Relaxed structures: C2/c SrGeO3(10-1) on C2/c Ta2O5(111)

1 cell of SrGeO3(10-1) on 2 of Ta2O5(111), with [010] along [01-1]; the film is strained by +4.5% and −1.5% in the plane and −0.5% along its normal. The learned potential PET-MAD placed the film on the substrate, for up to three pairs of terminations. DFT then relaxed up to 6 Å on each side of the interface, with the rest of the substrate held and the rest of the film rigid, and the same atoms of each slab alone.

The strained slab of C2/c SrGeO3(10-1) alone (24 Ge, 72 O and 24 Sr atoms), relaxed in r2SCAN+rVV10:
120
Lattice="-0.4338 7.3202 0 -13.6819 0 0 0 0 33.6" pbc="T T F"
O -1.601 2.172 6.935
O -8.377 3.961 6.981
Sr -6.511 2.853 8.101
Sr -13.419 3.218 8.076
Ge -2.553 1.58 8.194
Ge -9.511 4.384 8.163
O -2.92 7.108 8.444
O -11.138 3.888 8.48
O -9.719 6.154 8.496
O -4.207 1.91 8.626
O -6.989 0.669 8.716
O -0.478 5.388 8.654
Ge -1.865 6.048 9.429
Ge -8.738 7.236 9.509
O -8.645 3.695 9.647
Sr -12.087 6.589 9.62
Sr -5.278 6.753 9.57
O -1.67 2.266 9.668
O -12.649 1.834 10.198
O -5.976 4.192 10.245
O -3.067 5.25 10.372
O -9.549 0.654 10.46
O -7.791 6.256 10.708
O -1.012 7.026 10.691
Ge -0.549 1.488 10.822
Ge -7.583 4.482 10.841
Sr -10.544 2.832 11.078
Sr -3.766 3.059 11.055
O -4.411 0.472 11.638
O -11.536 5.436 11.627
O -1.326 1.759 12.325
O -8.349 4.111 12.332
Sr -2.488 6.543 12.81
Sr -9.402 6.659 12.795
Ge -5.31 0.735 13.079
Ge -12.385 5.078 13.08
O -5.321 2.53 13.238
O -12.202 3.291 13.231
O -10 1.583 13.397
O -3.231 4.323 13.417
O -6.891 0.309 13.584
O -0.326 5.394 13.554
O -4.267 0.001 14.356
Ge -11.252 2.253 14.363
Sr -7.844 2.922 14.376
Sr -1.004 2.926 14.376
Ge -4.435 3.592 14.392
O -11.417 5.845 14.396
O -1.674 0.453 15.195
O -8.794 5.535 15.169
O -12.454 1.525 15.342
O -5.686 4.265 15.358
O -3.484 2.554 15.523
O -10.369 3.319 15.516
Ge -3.297 0.767 15.671
Ge -10.375 5.114 15.674
Sr -13.632 6.624 15.942
Sr -6.718 6.509 15.954
O -7.327 1.804 16.492
O -0.664 4.136 16.477
O -4.16 0.376 17.107
O -11.261 5.371 17.125
Sr -5.209 2.999 17.643
Sr -11.977 2.883 17.658
Ge -8.193 1.418 17.928
Ge -1.55 4.395 17.927
O -1.562 6.19 18.085
O -8.443 6.951 18.078
O -6.24 5.243 18.244
O -12.72 0.663 18.264
O -9.815 1.734 18.402
O -3.132 3.969 18.431
O -7.224 2.185 19.243
O -0.508 3.661 19.203
Ge -7.492 5.913 19.211
Sr -10.927 6.586 19.224
Sr -4.085 6.582 19.224
Ge -0.676 7.252 19.239
O -4.601 1.875 20.016
O -11.597 4.113 20.043
O -1.493 0.605 20.206
O -8.695 5.185 20.189
O -13.406 6.214 20.37
O -6.609 6.979 20.363
Ge -6.182 1.454 20.522
Ge -13.22 4.427 20.519
Sr -2.525 2.849 20.802
Sr -9.439 2.963 20.79
O -10.164 0.423 21.285
O -3.583 5.395 21.271
O -7.075 1.715 21.964
O -0.386 4.073 21.97
Sr -8.158 6.446 22.55
Sr -1.377 6.686 22.524
Ge -10.937 0.698 22.788
Ge -4.337 5.027 22.767
O -10.91 2.479 22.917
O -4.129 3.253 22.899
O -1.94 1.534 23.16
O -8.866 4.264 23.241
O -12.516 0.344 23.405
O -5.94 5.32 23.364
O -10.245 7.242 23.942
Sr -6.641 2.756 24.024
Sr -13.522 2.933 23.977
O -3.272 5.819 23.957
Ge -3.182 2.281 24.103
Ge -10.057 3.454 24.182
O -4.498 1.537 24.899
O -7.277 0.28 24.997
O -11.447 4.108 24.955
O -2.189 3.358 25.114
O -0.776 5.62 25.138
O -8.986 2.405 25.165
Ge -8.933 0.612 25.415
Ge -2.406 5.13 25.442
Sr -12.174 6.276 25.526
Sr -5.397 6.67 25.494
O -3.538 5.562 26.621
O -9.886 0.009 26.669
